Relaxed structures: P3121 Se(10-10) on Cmc21 Si2N2O(100)

4 cells of Se(10-10) on 3 of Si2N2O(100), with [0001] along [001]; the film is strained by −3.6% and −4.5% in the plane and +5.5% along its normal. The learned potential PET-MAD placed the film on the substrate, for up to three pairs of terminations. DFT then relaxed up to 6 Å on each side of the interface, with the rest of the substrate held and the rest of the film rigid, and the same atoms of each slab alone.

The interface (N60O30Se72Si60), relaxed in r2SCAN+rVV10:
222
Lattice="4.8488 0 0 0 16.468 0 0 0 60.48" pbc="T T F"
O 0.34 1.614 7.423
O 0.34 7.103 7.423
O 0.34 12.593 7.423
Si 0.057 1.877 8.892
Si 0.057 7.366 8.892
Si 0.057 12.856 8.892
N 3.216 2.065 9.464
N 0.759 3.452 9.488
Si 2.4 3.494 9.451
N 3.216 7.554 9.464
N 0.759 8.941 9.488
Si 2.4 8.983 9.451
N 3.216 13.043 9.464
N 0.759 14.43 9.488
Si 2.4 14.472 9.451
N 3.203 4.841 9.982
N 3.203 10.331 9.982
N 3.203 15.82 9.982
N 0.746 0.736 10.08
N 0.746 6.225 10.08
N 0.746 11.714 10.08
Si 2.412 0.851 10.383
Si 0.031 4.72 10.391
Si 2.412 6.34 10.383
Si 0.031 10.209 10.391
Si 2.412 11.829 10.383
Si 0.031 15.699 10.391
O 2.706 1.145 11.955
O 0.224 4.321 11.956
O 2.706 6.635 11.955
O 0.224 9.81 11.956
O 2.706 12.124 11.955
O 0.224 15.299 11.956
Si 2.423 0.83 13.525
Si 4.848 4.659 13.525
Si 2.423 6.319 13.525
Si 4.848 10.149 13.525
Si 2.423 11.809 13.525
Si 4.848 15.638 13.525
N 0.749 0.682 13.887
N 3.174 4.807 13.887
N 0.749 6.172 13.887
N 3.174 10.296 13.887
N 0.749 11.661 13.887
N 3.174 15.786 13.887
N 3.174 2.062 14.464
N 0.749 3.427 14.464
N 3.174 7.551 14.464
N 0.749 8.916 14.464
N 3.174 13.041 14.464
N 0.749 14.406 14.464
Si 4.848 1.915 14.826
Si 2.423 3.575 14.826
Si 4.848 7.404 14.826
Si 2.423 9.064 14.826
Si 4.848 12.893 14.826
Si 2.423 14.553 14.826
O 0.255 1.574 16.394
O 2.679 3.915 16.394
O 0.255 7.064 16.394
O 2.679 9.405 16.394
O 0.255 12.553 16.394
O 2.679 14.894 16.394
Si 4.848 1.915 17.962
Si 2.423 3.575 17.962
Si 4.848 7.404 17.962
Si 2.423 9.064 17.962
Si 4.848 12.893 17.962
Si 2.423 14.553 17.962
N 3.174 2.062 18.324
N 0.749 3.427 18.324
N 3.174 7.551 18.324
N 0.749 8.916 18.324
N 3.174 13.041 18.324
N 0.749 14.406 18.324
N 0.749 0.682 18.901
N 3.174 4.807 18.901
N 0.749 6.172 18.901
N 3.174 10.296 18.901
N 0.749 11.661 18.901
N 3.174 15.786 18.901
Si 2.423 0.83 19.263
Si 4.848 4.659 19.263
Si 2.423 6.319 19.263
Si 4.848 10.149 19.263
Si 2.423 11.809 19.263
Si 4.848 15.638 19.263
O 2.679 1.171 20.831
O 0.255 4.319 20.831
O 2.679 6.66 20.831
O 0.255 9.808 20.831
O 2.679 12.149 20.831
O 0.255 15.297 20.831
Si 2.423 0.83 22.399
Si 4.848 4.659 22.399
Si 2.423 6.319 22.399
Si 4.848 10.149 22.399
Si 2.423 11.809 22.399
Si 4.848 15.638 22.399
N 0.749 0.682 22.761
N 3.174 4.807 22.761
N 0.749 6.172 22.761
N 3.174 10.296 22.761
N 0.749 11.661 22.761
N 3.174 15.786 22.761
N 3.174 2.062 23.338
N 0.749 3.427 23.338
N 3.174 7.551 23.338
N 0.749 8.916 23.338
N 3.174 13.041 23.338
N 0.749 14.406 23.338
Si 4.848 1.915 23.7
Si 2.423 3.575 23.7
Si 4.848 7.404 23.7
Si 2.423 9.064 23.7
Si 4.848 12.893 23.7
Si 2.423 14.553 23.7
O 0.276 1.559 25.257
O 2.693 3.934 25.256
O 0.239 7.044 25.269
O 2.709 9.395 25.264
O 0.245 12.567 25.28
O 2.656 14.89 25.277
Si 0.004 1.926 26.809
Si 2.436 3.586 26.816
Si 4.846 7.409 26.833
Si 2.426 9.078 26.83
Si 4.82 12.891 26.854
Si 2.413 14.55 26.851
N 0.738 8.945 27.127
N 3.181 2.068 27.16
N 0.754 3.442 27.159
N 3.179 7.566 27.235
N 3.149 13.038 27.216
N 0.734 14.407 27.235
N 3.196 4.816 27.743
N 0.751 0.703 27.762
N 0.768 6.188 27.782
N 3.151 10.315 27.773
N 0.715 11.659 27.811
N 3.173 15.801 27.777
Si 2.427 0.853 28.119
Si 0.018 4.674 28.123
Si 4.811 10.142 28.124
Si 2.443 6.316 28.169
Si 2.395 11.825 28.215
Si 4.848 15.666 28.162
O 2.669 1.297 29.679
O 2.737 6.547 29.768
O 2.626 12.128 29.773
Se 0.672 9.044 30.016
Se 0.431 4.131 30.303
Se 0.395 15.383 30.409
Se 1.383 1.122 31
Se 1.161 12.272 31.097
Se 1.586 6.122 31.175
Se 2.403 13.866 32.242
Se 4.705 8.901 32.299
Se 3.02 10.356 32.667
Se 2.549 0.729 32.824
Se 2.761 5.294 32.829
Se 4.169 12.447 33.138
Se 0.691 2.173 35.337
Se 0.691 6.312 35.328
Se 0.75 10.419 35.398
Se 0.702 14.586 35.354
Se 2.35 3.639 36.205
Se 2.357 7.754 36.214
Se 2.365 11.918 36.293
Se 2.364 16.038 36.258
Se 3.994 2.18 37.13
Se 3.994 6.297 37.13
Se 3.994 10.414 37.13
Se 3.994 14.531 37.13
Se 0.732 0.121 39.29
Se 0.732 4.238 39.29
Se 0.732 8.355 39.29
Se 0.732 12.472 39.29
Se 2.376 1.592 40.171
Se 2.376 5.709 40.171
Se 2.376 9.826 40.171
Se 2.376 13.943 40.171
Se 3.994 0.121 41.068
Se 3.994 4.238 41.068
Se 3.994 8.355 41.068
Se 3.994 12.472 41.068
Se 0.732 2.18 43.228
Se 0.732 6.297 43.228
Se 0.732 10.414 43.228
Se 0.732 14.531 43.228
Se 2.376 3.65 44.109
Se 2.376 7.767 44.109
Se 2.376 11.884 44.109
Se 2.376 16.001 44.109
Se 3.994 2.18 45.006
Se 3.994 6.297 45.006
Se 3.994 10.414 45.006
Se 3.994 14.531 45.006
Se 0.732 0.121 47.166
Se 0.732 4.238 47.166
Se 0.732 8.355 47.166
Se 0.732 12.472 47.166
Se 2.376 1.592 48.047
Se 2.376 5.709 48.047
Se 2.376 9.826 48.047
Se 2.376 13.943 48.047
Se 4.019 0.143 48.942
Se 4.019 4.26 48.942
Se 4.019 8.377 48.942
Se 4.019 12.493 48.942
Se 0.975 2.216 51.22
Se 0.975 6.333 51.22
Se 0.975 10.45 51.22
Se 0.975 14.567 51.22
Se 2.6 3.669 52.158
Se 2.6 7.786 52.158
Se 2.6 11.903 52.158
Se 2.6 16.02 52.158
Se 4.256 2.223 52.989
Se 4.256 6.34 52.989
Se 4.256 10.457 52.989
Se 4.256 14.574 52.989

The strained slab of P3121 Se(10-10) alone (Se72), relaxed in r2SCAN+rVV10:
72
Lattice="4.8488 0 0 0 16.468 0 0 0 35.84" pbc="T T F"
Se 0.464 0.115 7.084
Se 0.464 4.232 7.084
Se 0.464 8.349 7.084
Se 0.464 12.466 7.084
Se 2.122 1.562 7.95
Se 2.122 5.679 7.95
Se 2.122 9.796 7.95
Se 2.122 13.914 7.95
Se 3.768 0.103 8.86
Se 3.768 4.22 8.86
Se 3.768 8.337 8.86
Se 3.768 12.454 8.86
Se 0.702 2.147 11.116
Se 0.702 6.264 11.116
Se 0.702 10.381 11.116
Se 0.702 14.498 11.116
Se 2.35 3.608 12.021
Se 2.35 7.725 12.021
Se 2.35 11.842 12.021
Se 2.35 15.959 12.021
Se 3.999 2.123 12.902
Se 3.999 6.24 12.902
Se 3.999 10.357 12.902
Se 3.999 14.474 12.902
Se 0.736 0.064 15.062
Se 0.736 4.181 15.062
Se 0.736 8.298 15.062
Se 0.736 12.415 15.062
Se 2.38 1.534 15.943
Se 2.38 5.652 15.943
Se 2.38 9.768 15.943
Se 2.38 13.885 15.943
Se 3.999 0.064 16.84
Se 3.999 4.181 16.84
Se 3.999 8.298 16.84
Se 3.999 12.415 16.84
Se 0.736 2.123 19
Se 0.736 6.24 19
Se 0.736 10.357 19
Se 0.736 14.474 19
Se 2.38 3.593 19.881
Se 2.38 7.71 19.881
Se 2.38 11.827 19.881
Se 2.38 15.944 19.881
Se 3.999 2.123 20.778
Se 3.999 6.24 20.778
Se 3.999 10.357 20.778
Se 3.999 14.474 20.778
Se 0.736 0.064 22.938
Se 0.736 4.181 22.938
Se 0.736 8.298 22.938
Se 0.736 12.415 22.938
Se 2.38 1.534 23.819
Se 2.38 5.652 23.819
Se 2.38 9.768 23.819
Se 2.38 13.885 23.819
Se 4.023 0.085 24.713
Se 4.023 4.202 24.713
Se 4.023 8.319 24.713
Se 4.023 12.436 24.713
Se 0.98 2.159 26.992
Se 0.98 6.276 26.992
Se 0.98 10.393 26.992
Se 0.98 14.51 26.992
Se 2.605 3.611 27.93
Se 2.605 7.728 27.93
Se 2.605 11.845 27.93
Se 2.605 15.963 27.93
Se 4.26 2.166 28.761
Se 4.26 6.283 28.761
Se 4.26 10.4 28.761
Se 4.26 14.517 28.761
